Relaxed structures from a DFT study of O on Si's site at the coherent twin boundary on (111) in SiC (F-43m)

They can include metastable forms and reference structures, such as a clean host or a free molecule. Learned potentials proposed many of the starting structures, and made any amorphous part.

A guest at one site (C168OSi167), relaxed in r2SCAN:
336
Lattice="9.2414 -5.3355 0 0 10.671 0 0 0 35.2273" pbc="T T T"
C 7.7 -2.668 1.877
C 3.079 -0.001 1.877
C 6.16 -0.001 1.877
C 9.24 -0.001 1.877
C 1.539 2.667 1.877
C 4.62 2.667 1.877
C 7.7 2.667 1.877
C 3.079 5.335 1.877
C 6.16 5.335 1.877
C 9.24 5.335 1.877
C 1.539 8.003 1.877
C 4.62 8.003 1.877
Si 9.24 -3.558 2.503
Si 4.62 -0.89 2.503
Si 7.7 -0.89 2.503
Si 3.08 1.778 2.503
Si 6.16 1.778 2.503
Si 9.24 1.778 2.503
Si 1.539 4.446 2.503
Si 4.62 4.446 2.503
Si 7.7 4.446 2.503
Si 3.079 7.113 2.503
Si 6.16 7.113 2.503
Si 1.539 9.781 2.503
C 6.16 -3.557 4.39
C 9.24 -3.557 4.39
C 1.539 -0.89 4.391
C 4.62 -0.89 4.39
C 7.7 -0.889 4.39
C 3.08 1.778 4.39
C 6.16 1.778 4.39
C 9.24 1.778 4.391
C 1.539 4.446 4.39
C 4.62 4.446 4.39
C 7.7 4.446 4.391
C 3.079 7.114 4.39
Si 7.7 -4.446 5.017
Si 3.08 -1.779 5.017
Si 6.16 -1.778 5.017
Si 9.24 -1.778 5.017
Si 1.539 0.889 5.017
Si 4.62 0.889 5.017
Si 7.7 0.889 5.017
Si 3.08 3.557 5.017
Si 6.16 3.557 5.017
Si 9.24 3.557 5.017
Si 1.539 6.225 5.017
Si 4.619 6.224 5.017
C 7.7 -4.446 6.903
C 3.08 -1.779 6.903
C 6.16 -1.778 6.903
C 1.54 0.889 6.903
C 4.62 0.889 6.903
C 7.7 0.889 6.903
C -0.001 3.558 6.903
C 3.08 3.558 6.903
C 6.16 3.557 6.903
C 1.54 6.225 6.903
C 4.619 6.225 6.903
C -0.001 8.892 6.903
Si 4.621 -2.668 7.535
Si 7.7 -2.667 7.533
Si -0.001 0 7.533
Si 3.081 0 7.534
Si 6.16 0 7.536
Si 1.54 2.669 7.533
Si 4.619 2.667 7.535
Si 7.7 2.668 7.535
Si -0.001 5.337 7.535
Si 3.079 5.336 7.536
Si 6.159 5.336 7.534
Si 1.54 8.003 7.535
C 4.622 -2.669 9.426
C 7.7 -2.666 9.425
C -0.001 0 9.425
C 3.082 0 9.425
C 6.161 0.001 9.43
C 1.54 2.67 9.425
C 4.617 2.667 9.426
C 7.7 2.668 9.428
C -0.001 5.339 9.427
C 3.079 5.336 9.43
C 6.158 5.335 9.425
C 1.54 8.003 9.428
Si 7.698 -4.445 10.045
Si 3.083 -1.78 10.049
Si 1.541 0.89 10.045
Si -0.001 3.561 10.047
Si 6.157 3.556 10.049
Si 6.161 -1.778 10.055
Si 4.62 0.89 10.056
Si 7.701 0.89 10.056
Si 3.079 3.557 10.055
Si 1.539 6.226 10.056
Si 4.62 6.225 10.056
Si -0.001 8.893 10.051
C 7.698 -4.443 11.929
C 3.085 -1.78 11.933
C 6.161 -1.778 11.943
C 1.542 0.893 11.929
C 4.621 0.89 11.945
C 7.702 0.89 11.946
C -0.001 3.563 11.932
C 3.079 3.557 11.943
C 6.155 3.555 11.933
C 1.538 6.226 11.946
C 4.619 6.226 11.945
C -0.001 8.895 11.938
Si 1.537 -0.881 12.548
Si -0.001 1.782 12.531
Si 7.702 4.455 12.548
Si 6.16 -3.556 12.57
Si 4.62 -0.888 12.572
Si 7.702 -0.891 12.57
Si 3.08 1.779 12.57
Si 6.163 1.782 12.573
Si 1.538 4.444 12.57
Si 4.62 4.447 12.572
Si -0.001 7.118 12.574
Si 3.077 7.117 12.573
C 1.67 -0.932 14.396
C -0.001 1.72 14.42
C 7.57 4.404 14.396
C 4.631 -0.888 14.462
C 7.713 -0.908 14.459
C 3.085 1.781 14.461
C 6.168 1.782 14.462
C 1.526 4.428 14.459
C 4.609 4.448 14.462
C -0.001 7.113 14.464
C 3.071 7.118 14.462
C 6.155 7.116 14.461
O 9.24 -5.042 14.782
Si 4.615 -2.664 15.093
Si 7.697 -2.691 15.098
Si 3.095 0.017 15.102
Si 6.172 -0.005 15.093
Si 9.24 -0.007 15.093
Si 1.542 2.644 15.098
Si 4.625 2.671 15.093
Si 7.721 2.678 15.105
Si 3.067 5.33 15.093
Si 6.144 5.352 15.102
Si 1.518 8.013 15.105
C 7.7 -2.678 16.979
C 3.085 0.001 16.983
C 6.164 -0.005 16.979
C 9.24 -0.007 16.979
C 1.54 2.657 16.979
C 4.623 2.666 16.979
C 7.703 2.664 16.984
C 3.075 5.331 16.979
C 6.155 5.336 16.983
C 1.537 7.999 16.984
C 4.616 8.001 16.979
C -0.001 10.663 17.215
Si 6.159 -1.784 17.607
Si 9.24 -1.788 17.607
Si 1.549 0.886 17.62
Si 4.624 0.888 17.61
Si 7.702 0.884 17.61
Si 3.081 3.551 17.607
Si 6.162 3.557 17.609
Si 1.537 6.219 17.61
Si 4.615 6.223 17.61
Si 7.69 6.222 17.62
Si -0.001 8.877 17.621
Si 3.077 8.892 17.609
C 6.159 -1.782 19.495
C 9.24 -1.785 19.495
C 1.551 0.891 19.516
C 4.623 0.887 19.497
C 7.701 0.883 19.497
C 9.24 3.541 19.517
C 3.081 3.553 19.495
C 6.161 3.554 19.496
C 1.538 6.219 19.497
C 4.616 6.223 19.497
C 7.689 6.226 19.516
C 3.078 8.89 19.496
Si 9.24 -3.563 20.128
Si 4.619 -0.892 20.124
Si 7.7 -0.895 20.124
Si 3.085 1.777 20.133
Si 6.163 1.776 20.125
Si 9.24 1.768 20.134
Si 1.539 4.44 20.124
Si 4.62 4.444 20.124
Si 7.701 4.443 20.13
Si 3.077 7.111 20.125
Si 6.154 7.113 20.133
Si 1.538 9.779 20.13
C 9.24 -3.56 22.016
C 4.619 -0.892 22.012
C 7.7 -0.894 22.012
C 3.084 1.777 22.018
C 6.161 1.775 22.013
C 9.24 1.77 22.02
C 1.539 4.441 22.012
C 4.62 4.443 22.012
C 7.699 4.442 22.017
C 3.078 7.111 22.013
C 6.156 7.113 22.018
C 1.54 9.778 22.017
Si 7.699 -2.672 22.641
Si 3.08 -0.003 22.641
Si 6.16 -0.004 22.639
Si 9.24 -0.007 22.642
Si 1.54 2.664 22.641
Si 4.622 2.666 22.642
Si 7.701 2.664 22.642
Si 3.079 5.332 22.639
Si 6.159 5.333 22.641
Si 9.24 5.332 22.642
Si 1.539 7.999 22.642
Si 4.617 8.001 22.642
C 7.7 -2.671 24.527
C 3.08 -0.003 24.528
C 6.16 -0.003 24.526
C 9.24 -0.005 24.528
C 1.54 2.665 24.527
C 4.621 2.665 24.528
C 7.7 2.664 24.528
C 3.079 5.332 24.526
C 6.159 5.333 24.528
C 9.24 5.332 24.528
C 1.539 8 24.528
C 4.618 8.001 24.528
Si 6.159 -1.781 25.159
Si 9.24 -1.783 25.16
Si 1.539 0.886 25.159
Si 4.62 0.886 25.159
Si 7.7 0.886 25.159
Si 3.08 3.554 25.159
Si 6.16 3.554 25.16
Si 9.24 3.554 25.159
Si 1.539 6.221 25.159
Si 4.619 6.222 25.159
Si 7.7 6.222 25.159
Si 3.079 8.89 25.16
C 6.16 -1.781 27.051
C 9.24 -1.782 27.051
C 1.539 0.887 27.051
C 4.62 0.887 27.051
C 7.7 0.886 27.051
C 3.079 3.554 27.051
C 6.16 3.555 27.052
C 9.24 3.554 27.051
C 1.539 6.222 27.051
C 4.619 6.222 27.051
C 7.7 6.222 27.051
C 3.079 8.89 27.052
Si 7.7 -2.67 27.676
Si 3.079 -0.002 27.676
Si 6.16 -0.003 27.676
Si 9.24 -0.003 27.676
Si 1.539 2.665 27.676
Si 4.62 2.665 27.676
Si 7.7 2.665 27.676
Si 3.079 5.333 27.676
Si 6.16 5.333 27.676
Si 9.24 5.333 27.676
Si 1.539 8.001 27.676
Si 4.619 8.001 27.676
C 7.7 -2.67 29.562
C 3.079 -0.002 29.562
C 6.16 -0.002 29.562
C 9.24 -0.002 29.562
C 1.539 2.666 29.562
C 4.62 2.666 29.562
C 7.7 2.665 29.563
C 3.079 5.333 29.562
C 6.16 5.333 29.562
C 9.24 5.333 29.562
C 1.539 8.001 29.563
C 4.62 8.001 29.562
Si 9.24 -3.559 30.19
Si 4.62 -0.891 30.19
Si 7.7 -0.891 30.19
Si 3.079 1.776 30.19
Si 6.16 1.776 30.19
Si 9.24 1.776 30.19
Si 1.539 4.444 30.19
Si 4.62 4.444 30.19
Si 7.7 4.444 30.19
Si 3.079 7.112 30.19
Si 6.16 7.112 30.19
Si 1.539 9.78 30.19
C 9.24 -3.559 32.076
C 4.62 -0.891 32.076
C 7.7 -0.891 32.076
C 3.079 1.777 32.077
C 6.16 1.777 32.076
C 9.24 1.777 32.077
C 1.539 4.445 32.076
C 4.62 4.445 32.076
C 7.7 4.445 32.076
C 3.079 7.112 32.076
C 6.16 7.112 32.077
C 1.539 9.78 32.076
Si 6.16 -1.78 32.703
Si 9.24 -1.78 32.703
Si 1.539 0.888 32.703
Si 4.62 0.888 32.703
Si 7.7 0.888 32.703
Si 3.079 3.555 32.703
Si 6.16 3.555 32.703
Si 9.24 3.555 32.703
Si 1.539 6.223 32.703
Si 4.62 6.223 32.703
Si 7.7 6.223 32.703
Si 3.079 8.891 32.703
C 6.16 -1.78 34.59
C 9.24 -1.78 34.59
C 1.539 0.888 34.59
C 4.62 0.888 34.59
C 7.7 0.888 34.59
C 3.079 3.556 34.59
C 6.16 3.556 34.59
C 9.24 3.556 34.59
C 1.539 6.224 34.59
C 4.62 6.224 34.59
C 7.7 6.224 34.59
C 3.079 8.891 34.59
Si 7.7 -2.669 35.217
Si 3.079 -0.001 35.217
Si 6.16 -0.001 35.217
Si 9.24 -0.001 35.217
Si 1.539 2.667 35.217
Si 4.62 2.667 35.217
Si 7.7 2.667 35.217
Si 3.079 5.334 35.217
Si 6.16 5.334 35.217
Si 9.24 5.334 35.217
Si 1.539 8.002 35.217
Si 4.62 8.002 35.217

A guest at one site (C168OSi167), relaxed in r2SCAN:
336
Lattice="9.2414 -5.3355 0 0 10.671 0 0 0 35.2273" pbc="T T T"
C 4.622 -2.669 1.878
C 7.703 -2.669 1.878
C 0.002 -0.001 1.878
C 3.082 -0.001 1.878
C 6.163 -0.001 1.878
C 1.542 2.667 1.878
C 4.622 2.667 1.878
C 7.703 2.667 1.878
C 0.002 5.335 1.878
C 3.082 5.335 1.878
C 6.163 5.335 1.878
C 1.542 8.002 1.878
Si 6.163 -3.558 2.505
Si 1.542 -0.89 2.505
Si 4.623 -0.89 2.505
Si 7.703 -0.89 2.505
Si 0.002 1.778 2.505
Si 3.082 1.778 2.505
Si 6.163 1.778 2.505
Si 1.542 4.445 2.505
Si 4.623 4.445 2.505
Si 7.703 4.445 2.505
Si 0.002 7.113 2.505
Si 3.082 7.113 2.505
C 6.163 -3.558 4.392
C 1.542 -0.891 4.392
C 4.623 -0.89 4.392
C 7.703 -0.891 4.392
C 0.002 1.777 4.392
C 3.083 1.777 4.392
C 6.163 1.777 4.392
C 1.542 4.445 4.392
C 4.623 4.445 4.392
C 7.703 4.445 4.392
C 0.002 7.113 4.392
C 3.083 7.113 4.392
Si 7.703 -4.447 5.018
Si 3.083 -1.78 5.018
Si 6.163 -1.78 5.018
Si 1.543 0.888 5.018
Si 4.623 0.888 5.018
Si 7.703 0.888 5.018
Si 0.002 3.556 5.018
Si 3.083 3.556 5.018
Si 6.163 3.556 5.018
Si 1.543 6.223 5.018
Si 4.623 6.223 5.018
Si 0.002 8.891 5.018
C 7.703 -4.447 6.904
C 3.084 -1.78 6.904
C 6.164 -1.78 6.905
C 1.543 0.888 6.904
C 4.624 0.888 6.904
C 7.703 0.887 6.904
C 0.002 3.556 6.905
C 3.083 3.556 6.904
C 6.163 3.555 6.905
C 1.543 6.223 6.904
C 4.623 6.223 6.905
C 0.002 8.891 6.904
Si 4.624 -2.67 7.536
Si 7.703 -2.669 7.537
Si 0.002 -0.001 7.534
Si 3.084 -0.002 7.535
Si 6.163 -0.002 7.538
Si 1.543 2.667 7.535
Si 4.622 2.666 7.536
Si 7.703 2.665 7.535
Si 0.002 5.335 7.536
Si 3.083 5.334 7.538
Si 6.163 5.334 7.537
Si 1.543 8.001 7.535
C 4.626 -2.671 9.428
C 7.704 -2.669 9.429
C 0.003 -0.002 9.426
C 3.084 -0.002 9.426
C 6.164 -0.002 9.431
C 1.543 2.668 9.427
C 4.621 2.665 9.428
C 7.702 2.665 9.427
C 0.003 5.337 9.428
C 3.084 5.334 9.431
C 6.163 5.334 9.429
C 1.544 8.001 9.426
Si 3.086 -1.782 10.048
Si 1.544 0.889 10.046
Si 0.002 8.889 10.046
Si 7.704 -4.448 10.052
Si 6.164 -1.781 10.058
Si 4.623 0.887 10.056
Si 7.704 0.888 10.057
Si 0.003 3.559 10.05
Si 3.083 3.556 10.057
Si 6.161 3.553 10.05
Si 1.543 6.224 10.056
Si 4.624 6.223 10.058
C 7.706 -4.449 11.94
C 3.088 -1.783 11.933
C 6.164 -1.781 11.947
C 1.547 0.888 11.93
C 4.623 0.887 11.944
C 7.704 0.887 11.946
C 0.004 3.561 11.934
C 3.084 3.556 11.946
C 6.159 3.552 11.934
C 1.544 6.224 11.944
C 4.624 6.224 11.947
C 0.004 8.887 11.93
Si 1.546 -0.892 12.532
Si 0.009 1.771 12.55
Si 7.712 4.442 12.55
Si 6.166 -3.56 12.575
Si 4.621 -0.891 12.571
Si 7.705 -0.894 12.574
Si 3.084 1.777 12.572
Si 6.164 1.776 12.574
Si 1.544 4.445 12.574
Si 4.627 4.445 12.574
Si 0.003 7.112 12.572
Si 3.082 7.115 12.571
C 1.493 -0.861 14.421
C 0.031 1.911 14.398
C 7.601 4.353 14.398
C 6.163 -3.558 14.465
C 4.601 -0.893 14.46
C 7.703 -0.9 14.464
C 3.087 1.781 14.462
C 6.159 1.767 14.463
C 1.549 4.453 14.463
C 4.631 4.45 14.464
C 0.002 7.107 14.462
C 3.073 7.133 14.46
O 0.257 -0.147 14.783
Si 4.617 -2.666 15.095
Si 7.702 -2.692 15.106
Si 3.064 0.013 15.099
Si 6.153 -0.009 15.094
Si 7.71 2.644 15.104
Si 1.565 2.672 15.104
Si 4.629 2.669 15.094
Si 0.003 5.328 15.094
Si 3.085 5.347 15.094
Si 6.182 5.347 15.106
Si 1.521 8.012 15.099
C 4.617 -2.665 16.981
C 7.699 -2.669 16.986
C 3.074 0.004 16.98
C 6.157 -0.003 16.981
C 1.546 2.671 16.984
C 4.623 2.67 16.981
C 7.702 2.661 16.984
C -0.001 5.332 16.981
C 3.081 5.34 16.981
C 6.161 5.339 16.986
C 1.534 8.007 16.98
C 9.237 -5.333 17.217
Si 7.691 -4.44 17.623
Si 3.075 -1.775 17.609
Si 6.158 -1.779 17.612
Si 1.545 0.898 17.622
Si 4.619 0.892 17.609
Si 7.7 0.885 17.612
Si 9.236 3.549 17.622
Si 0.001 3.554 17.611
Si 3.084 3.561 17.612
Si 6.164 3.558 17.611
Si 1.537 6.225 17.609
Si 4.62 6.228 17.612
C 7.69 -4.44 19.519
C 3.078 -1.777 19.496
C 6.158 -1.778 19.499
C 1.55 0.897 19.517
C 4.621 0.891 19.497
C 7.7 0.886 19.499
C 9.24 3.545 19.517
C 0 3.556 19.498
C 3.083 3.56 19.499
C 6.162 3.558 19.498
C 1.539 6.224 19.497
C 4.619 6.227 19.499
Si 6.155 -3.553 20.136
Si 1.538 -0.888 20.129
Si 4.618 -0.887 20.125
Si 7.7 -0.891 20.126
Si -0.001 1.778 20.131
Si 3.085 1.783 20.134
Si 6.162 1.779 20.125
Si 9.24 1.773 20.134
Si 1.54 4.446 20.125
Si 4.622 4.449 20.126
Si 7.701 4.447 20.131
Si 3.078 7.116 20.125
C 6.157 -3.554 22.021
C 1.54 -0.889 22.017
C 4.619 -0.888 22.013
C 7.701 -0.89 22.014
C 0 1.78 22.018
C 3.084 1.782 22.02
C 6.161 1.779 22.013
C 1.54 4.446 22.013
C 4.621 4.448 22.014
C 7.7 4.446 22.018
C -0.001 7.11 22.02
C 3.079 7.115 22.013
Si 4.618 -2.666 22.643
Si 7.7 -2.668 22.644
Si 0 0 22.643
Si 3.08 0.001 22.643
Si 6.16 0 22.64
Si 1.541 2.668 22.643
Si 4.623 2.67 22.643
Si 7.701 2.667 22.643
Si 0 5.333 22.643
Si 3.08 5.336 22.64
Si 6.16 5.337 22.644
Si 1.539 8.003 22.643
C 4.619 -2.667 24.529
C 7.701 -2.667 24.53
C 0 0 24.529
C 3.081 0.001 24.529
C 6.161 0 24.527
C 1.541 2.668 24.529
C 4.622 2.669 24.529
C 7.701 2.667 24.529
C 0 5.334 24.529
C 3.08 5.336 24.527
C 6.161 5.336 24.53
C 1.54 8.003 24.529
Si 7.701 -4.446 25.161
Si 3.08 -1.778 25.161
Si 6.16 -1.778 25.16
Si 1.54 0.89 25.16
Si 4.621 0.89 25.16
Si 7.701 0.889 25.16
Si 0 3.557 25.161
Si 3.081 3.558 25.16
Si 6.162 3.558 25.161
Si 1.54 6.225 25.16
Si 4.62 6.225 25.16
Si 0 8.893 25.16
C 7.701 -4.446 27.053
C 3.08 -1.778 27.053
C 6.161 -1.778 27.052
C 1.541 0.889 27.052
C 4.621 0.889 27.052
C 7.701 0.889 27.052
C 0 3.557 27.053
C 3.081 3.557 27.052
C 6.162 3.557 27.053
C 1.541 6.225 27.052
C 4.621 6.225 27.052
C 0 8.892 27.052
Si 4.621 -2.668 27.677
Si 7.701 -2.668 27.678
Si 0 0 27.677
Si 3.081 0 27.677
Si 6.161 0 27.677
Si 1.541 2.668 27.678
Si 4.621 2.668 27.677
Si 7.702 2.668 27.677
Si 0 5.335 27.677
Si 3.081 5.336 27.677
Si 6.161 5.336 27.678
Si 1.541 8.003 27.677
C 4.621 -2.668 29.564
C 7.702 -2.668 29.564
C 0.001 0 29.564
C 3.081 0 29.564
C 6.162 0 29.564
C 1.541 2.668 29.564
C 4.621 2.668 29.564
C 7.702 2.667 29.564
C 0.001 5.335 29.564
C 3.081 5.335 29.564
C 6.162 5.335 29.564
C 1.541 8.003 29.564
Si 6.162 -3.557 30.191
Si 1.541 -0.89 30.191
Si 4.621 -0.889 30.191
Si 7.702 -0.889 30.191
Si 0.001 1.778 30.191
Si 3.081 1.778 30.191
Si 6.162 1.778 30.191
Si 1.541 4.446 30.191
Si 4.621 4.446 30.191
Si 7.702 4.446 30.191
Si 0.001 7.114 30.191
Si 3.081 7.114 30.191
C 6.162 -3.557 32.078
C 1.541 -0.89 32.078
C 4.622 -0.89 32.078
C 7.702 -0.89 32.078
C 0.001 1.778 32.078
C 3.082 1.778 32.078
C 6.162 1.778 32.078
C 1.541 4.446 32.078
C 4.622 4.446 32.078
C 7.702 4.446 32.078
C 0.001 7.114 32.078
C 3.082 7.114 32.078
Si 7.702 -4.447 32.705
Si 3.082 -1.779 32.705
Si 6.162 -1.779 32.705
Si 1.541 0.889 32.705
Si 4.622 0.889 32.705
Si 7.702 0.889 32.705
Si 0.001 3.557 32.705
Si 3.082 3.557 32.705
Si 6.162 3.557 32.705
Si 1.541 6.224 32.705
Si 4.622 6.224 32.705
Si 0.001 8.892 32.705
C 7.703 -4.447 34.592
C 3.082 -1.779 34.592
C 6.162 -1.779 34.592
C 1.542 0.889 34.592
C 4.622 0.889 34.592
C 7.703 0.889 34.592
C 0.001 3.556 34.592
C 3.082 3.556 34.592
C 6.162 3.556 34.592
C 1.542 6.224 34.592
C 4.622 6.224 34.592
C 0.001 8.892 34.592
Si 4.622 -2.669 35.218
Si 7.703 -2.669 35.218
Si 0.001 -0.001 35.218
Si 3.082 -0.001 35.218
Si 6.162 -0.001 35.218
Si 1.542 2.667 35.218
Si 4.622 2.667 35.218
Si 7.703 2.667 35.218
Si 0.001 5.335 35.218
Si 3.082 5.335 35.218
Si 6.162 5.335 35.218
Si 1.542 8.003 35.218
